Relaxed structures: R-3m Bi2Te3(0001) on P63/mmc WSe2(0001)

4 cells of Bi2Te3(0001) on 7 of WSe2(0001), with [11-20] along [5-4-10]; the film is strained by −0.7% and −0.7% in the plane and +0.8% along its normal. The learned potential PET-MAD placed the film on the substrate, for up to three pairs of terminations. DFT then relaxed up to 6 Å on each side of the interface, with the rest of the substrate held and the rest of the film rigid, and the same atoms of each slab alone.

The strained slab of R-3m Bi2Te3(0001) alone (24 Bi and 36 Te atoms), relaxed in r2SCAN+rVV10:
60
Lattice="-1.6497 8.5719 0 -6.5986 -5.7146 0 0 0 43.2" pbc="T T F"
Te -4.044 0.482 7.208
Te -0.745 3.339 7.208
Te -4.869 4.768 7.208
Te -1.57 7.625 7.208
Bi -5.692 -4.274 8.929
Bi -2.392 -1.416 8.929
Bi -6.516 0.012 8.929
Bi -3.217 2.87 8.929
Te -4.868 -1.895 10.987
Te -1.569 0.962 10.987
Te -5.693 2.39 10.987
Te -2.394 5.248 10.987
Bi -4.041 0.493 13.046
Bi -0.742 3.35 13.046
Bi -4.866 4.779 13.046
Bi -1.567 7.636 13.046
Te -5.691 -4.269 14.778
Te -2.391 -1.412 14.778
Te -6.516 0.016 14.778
Te -3.216 2.874 14.778
Te -4.866 -1.888 17.814
Te -1.567 0.969 17.814
Te -5.691 2.398 17.814
Te -2.391 5.255 17.814
Bi -4.041 0.493 19.547
Bi -0.742 3.35 19.547
Bi -4.866 4.779 19.547
Bi -1.567 7.636 19.547
Te -5.691 -4.269 21.601
Te -2.391 -1.412 21.601
Te -6.516 0.016 21.601
Te -3.216 2.874 21.601
Bi -4.866 -1.888 23.655
Bi -1.567 0.969 23.655
Bi -5.691 2.398 23.655
Bi -2.391 5.255 23.655
Te -4.041 0.493 25.387
Te -0.742 3.35 25.387
Te -4.866 4.779 25.387
Te -1.567 7.636 25.387
Te -5.691 -4.269 28.423
Te -2.391 -1.412 28.423
Te -6.516 0.016 28.423
Te -3.216 2.874 28.423
Bi -4.866 -1.888 30.156
Bi -1.567 0.969 30.156
Bi -5.691 2.398 30.156
Bi -2.391 5.255 30.156
Te -4.037 0.495 32.203
Te -0.738 3.352 32.203
Te -4.862 4.781 32.203
Te -1.563 7.638 32.203
Bi -5.685 -4.268 34.279
Bi -2.386 -1.41 34.279
Bi -6.51 0.018 34.279
Bi -3.211 2.875 34.279
Te -4.861 -1.888 36.001
Te -1.561 0.969 36.001
Te -5.685 2.398 36.001
Te -2.386 5.255 36.001
